Relaxed structures: amorphous In56Al19Zn19Ga6 oxide

A learned potential made each cell by melting and quenching, and DFT then relaxed it at 0 K.

A cell of the glass, with its volume free (Al8Ga3In23O59Zn8), relaxed in r2SCAN+rVV10:
101
Lattice="10.9555 0 0 0 10.9555 0 0 0 10.9555" pbc="T T T"
Al 7.48 1.004 0.229
Zn 5.696 9.757 0.364
In 5.642 6.504 0.524
O 8.699 8.48 0.603
In 9.837 6.69 0.898
O 8.99 0.664 1.012
In 0.419 3.535 1.036
O 9.551 4.545 1.043
O 3.7 5.87 1.066
O 1.104 7.272 1.154
O 6.087 0.638 1.277
O 5.312 3.526 1.261
O 2.526 0.295 1.576
O 7.286 5.942 1.608
In 4.058 1.662 1.689
In 1.457 9.463 1.71
O 5.666 8.327 1.821
Al 4.095 4.492 2.152
O 2.81 3.341 2.454
Zn 9.904 0.854 2.573
In 7.624 8.072 2.634
In 6.996 4.144 2.67
O 0.707 4.819 2.841
Zn 1.772 6.499 2.902
O 9.491 7.131 2.974
Ga 6.539 0.626 3.104
O 0.483 2.051 3.057
O 0.002 10.126 3.087
O 2.733 9.062 3.257
O 7.414 2.227 3.449
O 4.737 0.675 3.492
O 5.168 4.682 3.531
Zn 4.795 7.808 3.49
O 7.545 10.085 3.504
Al 1.454 3.413 3.686
O 3.407 6.513 3.927
Zn 10.557 8.485 3.973
Al 3.606 10.414 4.074
O 8.284 4.666 4.312
In 10.228 5.63 4.42
O 0.802 7.098 4.541
O 9.46 0.862 4.56
O 6.642 7.528 4.554
In 0.578 0.487 4.748
O 4.465 9.147 4.951
In 8.777 2.777 5.11
Zn 2.607 7.963 5.123
Ga 8.481 10.328 5.117
O 2.553 0.322 5.157
O 2.438 3.735 5.184
O 10.856 3.667 5.16
In 4.119 5.037 5.301
O 9.453 8.848 5.51
In 7.42 6.06 5.834
In 5.922 8.886 6.331
Al 1.16 3.857 6.403
O 5.881 4.794 6.423
O 9.407 6.04 6.397
O 7.192 10.564 6.39
O 0.263 10.862 6.73
O 3.658 6.56 6.805
O 1.94 8.581 6.834
O 8.735 2.184 7.042
Zn 2.232 10.596 7.014
In 10.671 8.922 7.248
O 1.316 5.331 7.318
O 6.684 7.307 7.54
O 0.792 2.698 7.654
Al 2.079 6.963 7.73
O 4.677 9.763 7.763
In 5.114 5.781 8.137
In 7.639 0.645 8.158
Al 10.091 2.306 8.249
In 10.325 5.71 8.254
O 2.776 0.78 8.452
O 0.462 7.425 8.531
O 5.712 1.445 8.574
O 9.097 9.289 8.579
Al 4.449 0.264 8.747
O 3.927 4.114 8.684
O 9.699 3.882 8.949
O 9.472 0.973 9.188
Zn 4.101 8.623 9.214
In 2.149 3.253 9.261
O 3.028 7.048 9.351
In 7.733 8.008 9.367
O 8.973 6.357 9.84
In 5.324 3.105 9.934
O 6.235 5.142 9.851
O 5.79 8.005 10.084
O 7.254 10.556 10.099
In 8.254 4.404 10.342
O 4.094 10.294 10.285
In 2.101 0.485 10.472
O 0.788 2.16 10.51
O 7.303 2.598 10.534
O 1.303 4.846 10.495
In 9.636 10.22 10.454
O 3.585 2.147 10.625
O 0.708 9.892 10.766
Ga 2.236 6.351 10.878

A cell of the glass, with its volume free (Al8Ga2In24O59Zn8), relaxed in r2SCAN+rVV10:
101
Lattice="10.811 0 0 0 10.811 0 0 0 10.811" pbc="T T T"
In 7.699 5.917 0.024
O 9.218 4.517 0.068
O 6.511 7.791 0.183
O 6.208 4.576 0.647
Al 6.998 0.612 0.652
In 3.851 0.677 0.701
O 2.665 4.454 0.68
O 8.335 10.293 0.8
O 3.327 7.214 0.884
In 0.372 8.181 0.852
O 0.617 6.104 1.018
O 0.424 10.324 1.225
Al 1.704 3.117 1.319
Al 8.028 8.414 1.363
Al 6.626 3.145 1.666
In 5.022 7.969 1.666
In 9.751 4.937 1.975
O 8.215 6.614 1.981
Al 9.671 10.493 2.025
O 2.687 1.86 2.114
Zn 2.279 6.24 2.148
O 4.045 9.88 2.068
O 6.465 1.24 2.194
O 8.061 3.662 2.606
O 9.456 8.829 2.578
O 6.694 8.919 2.621
O 0.602 3.576 2.7
O 5.238 3.449 2.805
O 1.167 8.046 2.905
O 9.449 1.078 2.999
In 2.36 9.791 3.265
O 5.515 6.534 3.614
Zn 7.342 7.135 3.646
In 5.844 10.608 3.695
O 2.496 5.498 3.837
O 10.34 5.699 3.845
In 3.741 2.563 3.948
Ga 10.297 7.686 3.927
In 0.308 1.725 4.045
In 8.049 2.312 4.167
Al 1.059 4.602 4.21
Zn 5.878 4.635 4.226
O 3.933 0.512 4.383
O 1 10.677 4.514
O 3.318 8.668 4.795
O 1.811 2.973 4.923
O 8.621 7.719 4.891
O 6.688 1.163 5.094
Zn 2.191 6.99 5.074
Zn 9.301 4.735 5.335
O 9.765 2.696 5.379
In 4.938 7.418 5.423
O 4.686 3.608 5.541
O 7.375 4.24 5.471
O 0.514 7.811 5.559
O 5.936 9.307 5.558
O 0.716 5.021 5.961
O 9.314 10.713 6.068
In 3.832 10.191 6.184
In 7.984 9.091 6.292
In 0.358 9.774 6.366
Zn 5.842 2.247 6.513
O 3.347 6.572 6.537
Ga 1.428 3.564 6.775
O 6.015 6.298 6.805
O 9.001 5.618 6.983
In 4.33 4.889 7.225
Al 7.344 5.128 7.292
In 10.721 6.605 7.346
O 4.503 0.959 7.396
In 9.402 1.518 7.374
O 2.07 10.363 7.35
O 9.879 8.503 7.595
O 0.618 2.29 7.837
O 2.924 3.51 7.823
O 6.211 3.75 8.033
O 7.22 1.211 8.092
O 4.411 8.968 8.283
O 7.208 9.064 8.284
O 8.819 3.219 8.448
In 2.758 1.568 8.533
In 5.781 10.609 8.624
O 0.829 5.312 8.712
O 7.285 6.04 8.887
In 5.734 7.401 8.86
Zn 2.577 9.225 8.979
O 9.988 0.288 9.084
Al 7.258 2.696 9.07
O 4.161 5.825 9.241
In 9.048 9.312 9.319
In 10.521 3.742 9.495
O 1.298 8.052 9.714
O 2.448 0.105 10.026
O 4.164 2.209 10.099
In 2.156 6.164 10.115
Zn 0.531 0.591 10.411
In 4.48 4.178 10.514
O 5.654 10.628 10.68
O 7.162 2.243 10.79
O 0.754 2.495 10.803
O 9.21 7.946 10.808

A cell of the glass, with its volume free (Al8Ga3In23O59Zn8), relaxed in r2SCAN+rVV10:
101
Lattice="10.8015 0 0 0 10.8015 0 0 0 10.8015" pbc="T T T"
In 3.593 6.04 0.029
O 5.858 8.652 0.042
Zn 6.674 2.193 0.081
O 2.978 4.003 0.313
Zn 9.629 6.193 0.397
O 4.95 1.406 0.501
O 6.899 4.301 0.459
O 0.209 7.508 0.616
O 8.64 9.73 0.664
In 9.549 3.197 0.928
Zn 10.486 9.393 0.902
Al 1.453 4.375 1.053
O 8.018 1.983 1.57
O 5.051 6.029 1.623
O 2.175 5.868 1.651
Al 6.865 5.377 1.923
O 3.999 9.908 1.866
O 8.882 5.159 1.965
O 0.572 3.261 2.071
In 5.384 8.296 2.081
In 8.32 0.064 2.422
Zn 4.861 0.866 2.372
O 0.948 9.557 2.385
O 7.17 7.191 2.467
In 1.186 7.406 2.568
Zn 1.183 1.595 2.688
O 6.376 10.136 2.807
O 10.338 0.69 3.128
Ga 3.916 5.873 3.135
O 3.362 7.69 3.069
O 2.839 1.039 3.326
O 6.667 4.394 3.388
O 3.047 4.312 3.607
O 9.161 9.027 3.553
In 2.806 9.712 3.578
Al 9.37 5.231 3.687
O 0.258 5.817 3.734
Zn 7.16 2.649 3.87
Al 7.91 7.844 3.999
Al 10.705 9.798 3.96
O 5.388 1.685 4.104
O 8.026 1.002 4.399
Ga 1.428 4.607 4.508
O 5.022 6.351 4.544
O 1.066 8.452 4.538
In 3.578 2.539 4.672
O 9.465 3.783 4.653
O 8.448 6.315 4.732
In 6.278 10.603 4.896
In 9.903 1.744 5.006
O 1.337 2.803 4.997
O 6.809 8.569 5.19
O 4.11 9.76 5.236
In 6.335 5.087 5.39
Zn 4.942 7.967 5.51
O 0.115 10.724 5.516
O 1.895 5.604 6.013
O 7.192 3.262 6.088
O 4.511 4.014 6.218
In 0.676 7.254 6.233
O 3.457 1.463 6.621
In 8.945 4.315 6.776
O 9.84 8.473 6.773
O 6.335 0.41 6.871
In 1.516 2.349 7.041
O 10.184 2.584 7.009
In 5.552 2.32 7.088
O 4.072 7.489 7.146
In 3.115 10.183 7.065
Al 10.67 10.059 7.171
O 7.213 5.781 7.304
In 3.457 5.436 7.475
O 10.252 5.838 7.528
O 1.443 8.902 7.475
In 8.533 7.307 7.77
O 9.12 10.777 7.76
O 1.022 0.558 7.971
Al 7.381 10.599 8.13
O 2.268 3.666 8.401
O 7.185 8.874 8.559
O 4.422 10.103 8.65
In 9.132 1.859 8.743
O 8.558 3.841 8.883
Zn 0.639 4.888 8.862
In 5.05 8.076 8.875
O 5.423 3.123 8.98
O 2.078 6.201 9.07
O 4.948 5.943 9.213
In 6.759 4.848 9.278
O 7.323 1.01 9.409
In 1.435 8.085 9.579
Al 0.891 0.631 9.745
In 3.664 2.58 9.913
O 8.309 6.911 9.944
O 0.393 9.796 9.966
O 2.478 0.933 10.339
O 10.49 1.775 10.311
O 3.337 8.188 10.407
Ga 7.65 8.596 10.481
O 0.052 4.652 10.722
In 4.027 10.305 10.675

A cell of the glass, with its volume free (Al8Ga2In24O59Zn8), relaxed in r2SCAN+rVV10:
101
Lattice="10.8587 0 0 0 10.8587 0 0 0 10.8587" pbc="T T T"
O 4.294 3.226 0.128
O 10.66 6.251 0.221
O 7.697 3.325 0.355
Ga 0.174 9.451 0.379
O 7.902 6.28 0.545
O 6.583 9.105 0.591
In 0.459 1.759 0.663
O 5.326 6.423 1.211
O 9.583 8.868 1.226
In 1.132 4.974 1.261
O 7.685 0.464 1.354
O 3.389 0.873 1.429
O 3.692 9.178 1.411
In 5.46 0.128 1.648
Zn 9.495 6.986 1.551
O 3.154 5.184 1.808
O 0.939 10.526 1.905
O 1.617 2.953 2.078
In 3.688 3.066 2.089
In 7.935 2.378 2.18
Al 2.654 10.323 2.243
In 3.719 7.242 2.343
In 7.865 9.304 2.28
O 10.022 1.939 2.39
In 6.857 5.71 2.385
O 5.466 2.157 2.7
O 8.415 4.371 2.839
O 1.771 7.639 2.872
O 8.183 7.301 3.116
O 0.28 5.279 3.242
Zn 0.201 3.371 3.452
O 6.281 10.137 3.459
In 10.612 0.342 3.565
O 3.075 10.537 3.933
O 4.87 7.616 4.046
O 9.18 9.85 4.018
O 5.899 4.754 4.11
Al 1.22 6.542 4.116
O 7.781 2.038 4.307
O 0.709 1.868 4.699
In 5.701 2.576 4.771
In 4.745 9.533 4.799
Zn 2.581 1.252 4.859
In 8.147 4.254 4.857
Zn 4.5 5.897 4.913
O 2.525 5.824 5.045
In 8.892 7.725 5.021
In 7.739 0.049 5.208
O 0.145 7.425 5.301
O 3.731 2.77 5.395
O 5.704 0.525 5.755
O 8.133 5.996 6.059
O 9.861 4.116 6.171
O 7.655 8.951 6.154
Zn 0.448 2.791 6.416
O 6.824 3.449 6.449
O 9.151 0.814 6.557
O 3.786 9.277 6.677
O 2.4 0.992 6.863
O 4.619 6.155 6.896
Zn 2.553 5.674 6.967
Al 0.398 7.967 6.998
Al 3.24 2.543 7.093
O 0.81 9.671 7.284
O 2.023 3.774 7.446
Al 9.484 5.566 7.356
In 8.564 2.642 7.487
In 6.47 5.311 7.532
O 9.612 7.47 7.54
Al 2.502 10.213 7.496
In 5.661 0.556 7.824
O 1.622 7.111 7.917
In 4.906 7.997 7.944
Al 7.958 8.535 7.882
In 10.312 0.177 8.245
O 10.576 2.338 8.209
O 4.47 2.174 8.283
O 8.34 4.609 8.424
O 6.288 9.59 8.398
O 6.93 7.202 8.505
O 10.774 5.314 8.604
O 7.35 1.517 8.781
O 8.857 9.658 8.923
Ga 0.908 3.702 9.146
O 3.16 10.318 9.126
O 5.652 4.758 9.323
Al 0.907 6.601 9.576
O 4.307 7.393 9.812
O 1.77 2.231 9.928
In 6.136 2.87 9.99
O 2.05 5.259 10.043
In 3.515 1.301 10.147
In 7.475 10.571 10.188
O 10.714 0.16 10.319
O 1.249 8.275 10.325
In 8.99 4.807 10.437
Zn 3.144 8.817 10.391
O 5.541 0.764 10.462
In 4.095 5.34 10.568
Zn 6.41 7.354 10.574
O 10.677 3.642 10.839

A cell of the glass, with its volume free (Al8Ga3In23O59Zn8), relaxed in r2SCAN+rVV10:
101
Lattice="10.776 0 0 0 10.776 0 0 0 10.776" pbc="T T T"
O 2.929 9.746 0.124
O 9.494 5.313 0.188
O 6.147 9.287 0.203
O 7.555 1.101 0.299
O 0.94 3.975 0.3
Al 2.354 8.134 0.443
In 9.758 0.759 0.519
In 5.265 3.981 0.465
O 5.779 6.053 0.861
O 8.331 7.408 1.104
O 7.317 3.632 1.166
In 4.155 0.349 1.289
O 3.411 4.839 1.36
In 10.37 6.913 1.475
O 2.471 1.604 1.678
O 9.071 10.002 1.705
In 7.738 5.531 1.784
O 5.026 2.392 1.91
In 7.235 8.955 2.048
O 10.312 1.901 2.161
Zn 0.139 3.784 2.15
O 2.593 7.737 2.159
In 7.068 1.852 2.299
In 4.268 6.431 2.445
O 6.136 10.747 2.623
O 0.855 10.246 2.695
O 9.841 5.272 2.802
In 3.329 3.325 2.854
O 3.539 10.12 3.031
Ga 1.207 1.249 3.059
O 5.563 7.978 3.079
O 0.126 7.979 3.208
Al 2.1 9.093 3.243
Al 9.962 9.582 3.152
O 1.371 3.083 3.612
O 7.139 5.756 3.785
O 8.412 8.791 3.909
O 3.937 4.956 4.025
O 7.891 2.606 4.054
Ga 5.027 10.357 4.106
O 9.796 0.052 4.524
O 4.645 1.456 4.624
In 8.925 5.382 4.693
Zn 0.682 7.191 4.917
In 6.217 7.291 4.927
O 1.932 0.725 4.959
O 1.911 8.73 5.01
In 9.74 2.096 5.066
Al 8.382 9.742 5.402
O 6.915 0.028 5.462
In 6.495 2.117 5.547
O 4.752 9.155 5.508
O 10.078 4.024 5.75
Al 3.324 1.397 5.781
O 9.879 6.823 5.962
In 3.471 4.826 6.063
In 0.705 10.246 6.125
O 1.855 6.232 6.258
O 4.797 6.55 6.273
O 7.413 8.359 6.348
O 2.713 2.877 6.557
O 5.397 3.49 6.627
O 7.661 5.65 6.585
In 3.216 8.005 6.651
O 8.207 2.148 6.834
O 9.532 9.809 6.79
O 0.065 1.473 6.904
Zn 0.235 5.417 7.118
In 5.924 9.839 7.141
O 4.182 0.719 7.246
Al 8.551 7.204 7.152
Zn 8.608 3.93 7.276
Ga 1.313 2.521 7.752
In 5.923 5.297 7.778
O 1.716 9.239 7.774
In 9.149 0.684 8.112
O 3.87 4.974 8.227
O 4.508 8.794 8.334
In 4.541 2.551 8.423
O 9.512 5.036 8.454
O 7.163 10.744 8.548
O 1.069 4.182 8.559
O 9.372 7.733 8.583
O 6.811 6.778 8.925
In 3.149 10.407 8.936
O 1.99 1.395 9.046
Zn 0.068 8.786 9.111
O 6.257 3.635 9.287
O 10.267 10.56 9.594
O 9.625 2.527 9.748
Al 10.374 4.2 9.821
Zn 8.53 6.629 9.88
O 4.869 0.751 10.015
In 2.626 5.044 9.978
Al 6.483 0.03 10.148
Zn 7.808 2.932 10.144
In 5.322 7.614 10.055
O 3.63 3.183 10.159
O 3.328 7.008 10.288
Zn 1.952 2.282 10.748
O 0.716 7.775 10.741

A cell of the glass, with its volume free (Al8Ga2In24O59Zn8), relaxed in r2SCAN+rVV10:
101
Lattice="10.8131 0 0 0 10.8131 0 0 0 10.8131" pbc="T T T"
O 6.058 10.799 0.133
O 9.248 0.393 0.158
Ga 10.595 6.973 0.195
In 7.893 5.215 0.384
Zn 4.815 5.935 0.466
O 1.089 10.268 0.732
O 7.592 8.611 0.761
In 1.661 4.156 0.948
O 0.534 2.319 1.057
In 5.599 8.968 1.096
Al 10.225 10.183 1.198
O 0.157 5.53 1.288
Al 5.841 2.819 1.447
O 6.179 4.556 1.401
O 10.19 8.39 1.529
In 9.143 2.114 1.553
O 3.438 5.03 1.602
O 2.579 8.386 1.74
In 2.948 10.403 1.933
O 5.392 7.088 2.065
O 8.435 5.869 2.382
O 7.201 2.206 2.496
O 10.138 0.398 2.65
O 4.574 2.553 2.619
In 8.235 7.929 2.574
Zn 0.89 8.329 2.764
In 3.414 6.807 2.853
O 4.905 10.051 2.859
O 1.81 3.836 3.117
In 0.819 2.02 3.22
O 9.804 3.243 3.318
Al 3.594 3.836 3.333
In 6.46 5.501 3.331
O 2.538 0.824 3.434
In 10.429 5.272 3.454
O 1.343 6.606 3.595
Zn 4.56 0.982 3.913
O 4.438 5.277 4.033
O 8.451 9.288 4.035
Al 7.22 2.437 4.285
O 6.731 7.314 4.33
Zn 5.394 8.822 4.334
O 0.927 9.334 4.526
In 9.927 10.554 4.652
O 7.088 4.123 4.83
O 3.667 7.899 4.79
O 3.435 3.061 4.989
O 9.693 6.573 5.037
O 8.524 1.504 5.117
Zn 2.014 0.074 5.237
O 0.459 1.291 5.247
O 5.964 1.528 5.208
In 1.617 7.535 5.438
Zn 9.899 2.794 5.582
O 0.31 4.279 5.579
Zn 4.402 6.292 5.752
In 8.131 7.978 5.756
O 3.746 0.085 5.917
Ga 2.12 4.001 5.862
O 6.327 9.439 6.005
O 2.573 5.762 6.356
In 7.41 0.331 6.47
O 9.24 9.779 6.547
In 4.343 2.032 6.696
In 6.869 4.764 6.921
In 10.104 5.644 6.965
O 8.788 3.819 7.246
O 5.579 6.377 7.19
O 0.599 7.498 7.236
In 4.714 9.613 7.337
O 2.474 2.96 7.37
O 8.281 6.646 7.436
O 5.501 3.421 7.735
In 10.643 9.284 8.048
O 3.599 8.067 8.102
O 4.821 0.633 8.345
O 7.816 0.863 8.397
In 2.188 6.382 8.411
O 0.652 4.932 8.463
Al 1.325 3.341 8.603
O 6.466 8.545 8.712
O 0.095 2.118 8.819
O 1.457 10.268 8.791
In 8.891 2.526 8.907
Al 5.164 7.123 8.884
Al 7.916 7.362 9.089
Zn 4.404 3.798 9.32
O 9.111 8.755 9.262
O 3.956 5.68 9.402
O 6.579 6.221 9.783
In 7.714 10.154 9.908
O 2.39 3.155 10.014
O 1.212 7.456 9.979
Al 4.88 0.906 10.074
O 9.156 6.359 10.056
In 2.604 8.987 10.106
In 1.304 1.088 10.242
O 4.441 8.017 10.473
O 5.224 2.537 10.62
O 3.365 0.236 10.751
O 8.42 3.258 10.756
